Relaxed surfaces of MnHfO3 (R-3)

Miller indices refer to the conventional cell with roughly a = 5.4 Å, c = 14.4 Å. A slab's termination, or an adsorbate's site, needn't be the most stable one. Unless it was free, the lattice is the bulk crystal's, which may come from another functional.

A (0001) slab (6 Hf, 6 Mn and 18 O atoms), relaxed in r2SCAN:
30
Lattice="5.3957 0 0 -2.6979 4.6728 0 0 0 28.613" pbc="T T F"
Mn 0 0 8.018
O 1.92 0.069 8.376
O 4.376 1.629 8.376
O 1.797 2.975 8.376
Hf 0 3.115 9.284
Hf 2.698 1.558 9.668
O 0.896 1.73 10.65
O -1.647 3.032 10.65
O 0.752 4.584 10.65
Mn 0 0 11.529
Mn 0 3.115 12.316
O 1.616 0.062 13.164
O 4.535 1.368 13.164
O 1.943 3.243 13.164
Hf 2.698 1.558 14.007
Hf 0 0 14.607
O 3.559 0.189 15.449
O 1.082 1.496 15.449
O 3.452 2.988 15.449
Mn 0 3.115 16.297
Mn 2.698 1.558 17.084
O -0.751 1.647 17.963
O 1.647 3.199 17.963
O -0.896 4.5 17.963
Hf 0 0 18.945
Hf 0 3.115 19.329
O 0.778 1.489 20.237
O -1.797 3.255 20.237
O 1.019 4.602 20.237
Mn 2.698 1.558 20.596

A (10-17) slab (12 Hf, 12 Mn and 36 O atoms), relaxed in r2SCAN:
60
Lattice="5.3957 0 0 -2.6979 11.9134 0 0 0 27.0899" pbc="T T F"
O -1.598 8.926 7.632
O 0.84 10.123 8.022
Mn -0.022 11.858 8.412
O -1.977 11.867 8.701
Hf -0.14 8.359 8.837
Hf 2.655 9.965 8.824
O -0.682 6.441 9.094
O 3.58 1.468 9.322
O 1.804 8.173 9.635
Mn -0.062 4.693 9.925
Mn 2.831 6.434 9.941
O 0.764 2.83 9.957
O -1.094 9.387 10.236
Hf -0.093 0.896 10.407
O 3.374 4.407 10.669
O 1.875 10.885 10.707
Hf 2.591 2.499 10.762
O 1.103 5.746 11.33
O 1.7 0.68 11.386
Mn -0.034 10.726 11.591
Mn 2.661 8.935 11.708
O 3.549 6.945 11.887
O 4.254 1.827 11.973
O 0.749 8.651 12.542
Hf 2.692 5.076 12.633
O 1.939 3.203 12.714
Hf 0.007 6.771 12.703
O -1.61 10.079 13.098
Mn -0.056 2.92 13.432
O -0.849 4.909 13.438
Mn 2.754 1.357 13.657
O 0.849 11.282 13.653
O 1.61 6.111 13.992
O 0.759 1.074 14.378
Hf -0.007 9.42 14.388
O -0.749 7.54 14.549
Hf 2.704 11.114 14.457
O 3.839 2.45 15.118
O 1.847 9.246 15.204
Mn 2.736 7.256 15.382
Mn 0.034 5.465 15.499
O 0.998 3.597 15.705
O -1.102 10.444 15.76
Hf 0.107 1.778 16.328
O 3.521 5.306 16.384
O 2.022 11.784 16.422
Hf 2.791 3.381 16.683
O 1.094 6.803 16.854
O 1.934 1.447 17.134
Mn 2.565 9.757 17.149
Mn 0.062 11.497 17.165
O -1.803 8.018 17.455
O 4.514 2.81 17.768
O 0.682 9.75 17.997
Hf 2.741 6.226 18.267
Hf 0.141 7.832 18.253
O 1.977 4.324 18.389
Mn 0.023 4.334 18.676
O -0.84 6.068 19.068
O 1.598 7.264 19.458
